Relaxed crystal structures

NiZrTe (P-3m1), relaxed in r2SCAN:
{"group": "P-3m1", "cell": {"a": 4.025, "c": 10.043}, "sites": [["Zr", "2c", 0, 0, 0.1602], ["Ni", "2d", "1/3", "2/3", 0.0102], ["Te", "2d", "1/3", "2/3", 0.3327]]}

TiNi5Te2 (I4/mmm), relaxed in r2SCAN:
{"group": "I4/mmm", "cell": {"a": 3.666, "c": 19.855}, "sites": [["Ti", "2a", 0, 0, 0], ["Ni", "2b", 0, 0, 0.5], ["Ni", "8g", 0, 0.5, 0.0861], ["Te", "4e", 0, 0, 0.328]]}

TiNi5Pb2 (I4/mmm), relaxed in r2SCAN:
{"group": "I4/mmm", "cell": {"a": 3.526, "c": 21.248}, "sites": [["Ti", "2a", 0, 0, 0], ["Ni", "2b", 0, 0, 0.5], ["Ni", "8g", 0, 0.5, 0.0839], ["Pb", "4e", 0, 0, 0.3196]]}

Ni5ZnTe2 (I4/mmm), relaxed in r2SCAN:
{"group": "I4/mmm", "cell": {"a": 3.656, "c": 20.226}, "sites": [["Zn", "2a", 0, 0, 0], ["Ni", "2b", 0, 0, 0.5], ["Ni", "8g", 0, 0.5, 0.0826], ["Te", "4e", 0, 0, 0.3345]]}

Ni3Te (I4/mmm), relaxed in r2SCAN:
{"group": "I4/mmm", "cell": {"a": 3.609, "c": 20.108}, "sites": [["Ni", "2a", 0, 0, 0], ["Ni", "2b", 0, 0, 0.5], ["Ni", "8g", 0, 0.5, 0.0826], ["Te", "4e", 0, 0, 0.3314]]}

Ni5AlTe2 (I4/mmm), relaxed in PBEsol:
{"group": "I4/mmm", "cell": {"a": 3.583, "c": 18.888}, "sites": [["Ni", "2a", 0, 0, 0], ["Al", "2b", 0, 0, 0.5], ["Ni", "8g", 0, 0.5, 0.0925], ["Te", "4e", 0, 0, 0.3155]]}

Ni13Al2Te5 (I4/m), relaxed in r2SCAN:
{"group": "I4/m", "cell": {"a": 8.13, "c": 20.171}, "sites": [["Ni", "2a", 0, 0, 0], ["Al", "8h", 0.3998, 0.801, 0], ["Ni", "2b", 0, 0, 0.5], ["Ni", "8h", 0.2977, 0.0994, 0], ["Ni", "16i", 0.1982, 0.9011, 0.0831], ["Ni", "16i", 0.6002, 0.7, 0.0829], ["Ni", "8g", 0, 0.5, 0.0832], ["Te", "4e", 0, 0, 0.3332], ["Te", "16i", 0.2999, 0.1002, 0.1669]]}

Ni5AlPb2 (I4/mmm), relaxed in r2SCAN:
{"group": "I4/mmm", "cell": {"a": 3.513, "c": 20.873}, "sites": [["Al", "2a", 0, 0, 0], ["Ni", "2b", 0, 0, 0.5], ["Ni", "8g", 0, 0.5, 0.083], ["Pb", "4e", 0, 0, 0.3176]]}

TaNi5Pb2 (I4/mmm), relaxed in r2SCAN:
{"group": "I4/mmm", "cell": {"a": 3.582, "c": 21.08}, "sites": [["Ta", "2a", 0, 0, 0], ["Ni", "2b", 0, 0, 0.5], ["Ni", "8g", 0, 0.5, 0.0853], ["Pb", "4e", 0, 0, 0.3185]]}

TaNi4Pb (F-43m), relaxed in r2SCAN:
{"group": "F-43m", "cell": {"a": 6.836}, "sites": [["Ta", "4a", 0, 0, 0], ["Pb", "4c", 0.25, 0.25, 0.25], ["Ni", "16e", 0.6262, 0.6262, 0.6262]]}

TaNi4Pb (Cmcm), relaxed in r2SCAN:
{"group": "Cmcm", "cell": {"a": 3.584, "b": 28.677, "c": 3.609}, "sites": [["Ta", "4c", 0, 0.3147, 0.25], ["Ni", "4c", 0, 0.185, 0.25], ["Ni", "4c", 0, 0.7499, 0.25], ["Ni", "4c", 0, 0.8769, 0.25], ["Ni", "4c", 0, 0.6229, 0.25], ["Pb", "4c", 0, 0.0529, 0.25]]}
